Relaxed crystal structures

Zn2Al (P-3m1), relaxed in r2SCAN:
{"group": "P-3m1", "cell": {"a": 2.809, "c": 6.55}, "sites": [["Al", "1a", 0, 0, 0], ["Zn", "2d", "1/3", "2/3", 0.3372]]}

AlNbTe (P4/nmm), relaxed in r2SCAN:
{"group": "P4/nmm", "origin": 2, "cell": {"a": 3.761, "c": 8.479}, "sites": [["Al", "2a", 0.75, 0.25, 0], ["Nb", "2c", 0.25, 0.25, 0.2512], ["Te", "2c", 0.25, 0.25, 0.6282]]}

ZnAl7As8 (F-43m), relaxed in r2SCAN:
{"group": "F-43m", "cell": {"a": 11.339}, "sites": [["Zn", "4a", 0, 0, 0], ["Al", "4b", 0.5, 0.5, 0.5], ["Al", "24g", 0.0014, 0.25, 0.25], ["As", "16e", 0.1246, 0.1246, 0.1246], ["As", "16e", 0.625, 0.625, 0.625]]}

Ni5Al4Sb2 (P-3m1), relaxed in r2SCAN:
{"group": "P-3m1", "cell": {"a": 4.033, "c": 12.187}, "sites": [["Ni", "1a", 0, 0, 0], ["Al", "2d", "1/3", "2/3", 0.0652], ["Ni", "2d", "1/3", "2/3", 0.8604], ["Al", "2c", 0, 0, 0.2055], ["Ni", "2d", "1/3", "2/3", 0.2625], ["Sb", "2d", "1/3", "2/3", 0.6402]]}

Ni5Al4Sn2 (P-3m1), relaxed in r2SCAN:
{"group": "P-3m1", "cell": {"a": 4.129, "c": 10.275}, "sites": [["Ni", "1a", 0, 0, 0], ["Al", "2d", "1/3", "2/3", 0.0772], ["Ni", "2d", "1/3", "2/3", 0.8366], ["Al", "2c", 0, 0, 0.234], ["Ni", "2d", "1/3", "2/3", 0.3176], ["Sn", "2d", "1/3", "2/3", 0.5853]]}

Ni5Al4As2 (P-3m1), relaxed in r2SCAN:
{"group": "P-3m1", "cell": {"a": 3.994, "c": 11.258}, "sites": [["Ni", "1a", 0, 0, 0], ["Al", "2d", "1/3", "2/3", 0.0733], ["Ni", "2d", "1/3", "2/3", 0.852], ["Al", "2c", 0, 0, 0.2265], ["Ni", "2d", "1/3", "2/3", 0.2909], ["As", "2d", "1/3", "2/3", 0.6337]]}

Ni5Al4Ge2 (P-3m1), relaxed in r2SCAN:
{"group": "P-3m1", "cell": {"a": 4.058, "c": 9.746}, "sites": [["Ni", "1a", 0, 0, 0], ["Al", "2d", "1/3", "2/3", 0.0807], ["Ni", "2d", "1/3", "2/3", 0.8235], ["Al", "2c", 0, 0, 0.2501], ["Ni", "2d", "1/3", "2/3", 0.3373], ["Ge", "2d", "1/3", "2/3", 0.5802]]}

Ni8Al7Sn2 (P-3m1), relaxed in r2SCAN:
{"group": "P-3m1", "cell": {"a": 4.097, "c": 15.282}, "sites": [["Al", "1a", 0, 0, 0], ["Ni", "2d", "1/3", "2/3", 0.0531], ["Al", "2d", "1/3", "2/3", 0.8914], ["Ni", "2c", 0, 0, 0.1599], ["Al", "2d", "1/3", "2/3", 0.2142], ["Ni", "2d", "1/3", "2/3", 0.7284], ["Al", "2c", 0, 0, 0.319], ["Ni", "2d", "1/3", "2/3", 0.3762], ["Sn", "2d", "1/3", "2/3", 0.5581]]}

Ni3Cu2Al4Ge2 (P-3m1), relaxed in r2SCAN:
{"group": "P-3m1", "cell": {"a": 4.121, "c": 9.962}, "sites": [["Ni", "1a", 0, 0, 0], ["Al", "2d", "1/3", "2/3", 0.0764], ["Ni", "2d", "1/3", "2/3", 0.8268], ["Al", "2c", 0, 0, 0.2414], ["Cu", "2d", "1/3", "2/3", 0.3312], ["Ge", "2d", "1/3", "2/3", 0.5835]]}

Ni12Cu2Al13Ge2 (P-3m1), relaxed in r2SCAN:
{"group": "P-3m1", "cell": {"a": 4.063, "c": 24.735}, "sites": [["Al", "1a", 0, 0, 0], ["Ni", "2d", "1/3", "2/3", 0.0329], ["Al", "2d", "1/3", "2/3", 0.9334], ["Cu", "2c", 0, 0, 0.1016], ["Al", "2d", "1/3", "2/3", 0.136], ["Ni", "2d", "1/3", "2/3", 0.8308], ["Al", "2c", 0, 0, 0.2038], ["Ni", "2d", "1/3", "2/3", 0.235], ["Al", "2d", "1/3", "2/3", 0.7298], ["Ni", "2c", 0, 0, 0.3022], ["Al", "2d", "1/3", "2/3", 0.335], ["Ni", "2d", "1/3", "2/3", 0.6276], ["Al", "2c", 0, 0, 0.4012], ["Ni", "2d", "1/3", "2/3", 0.4359], ["Ge", "2d", "1/3", "2/3", 0.5317]]}

Ni12Cu2Al13Ge2 (P4/m), relaxed in r2SCAN:
{"group": "P4/m", "cell": {"a": 6.42, "c": 8.59}, "sites": [["Ni", "4j", 0.3998, 0.2163, 0], ["Ni", "8l", 0.3961, 0.2016, 0.3283], ["Cu", "2g", 0, 0, 0.3396], ["Ge", "2h", 0.5, 0.5, 0.1761], ["Al", "8l", 0.0917, 0.2976, 0.1604], ["Al", "4k", 0.1026, 0.3114, 0.5], ["Al", "1d", 0.5, 0.5, 0.5]]}
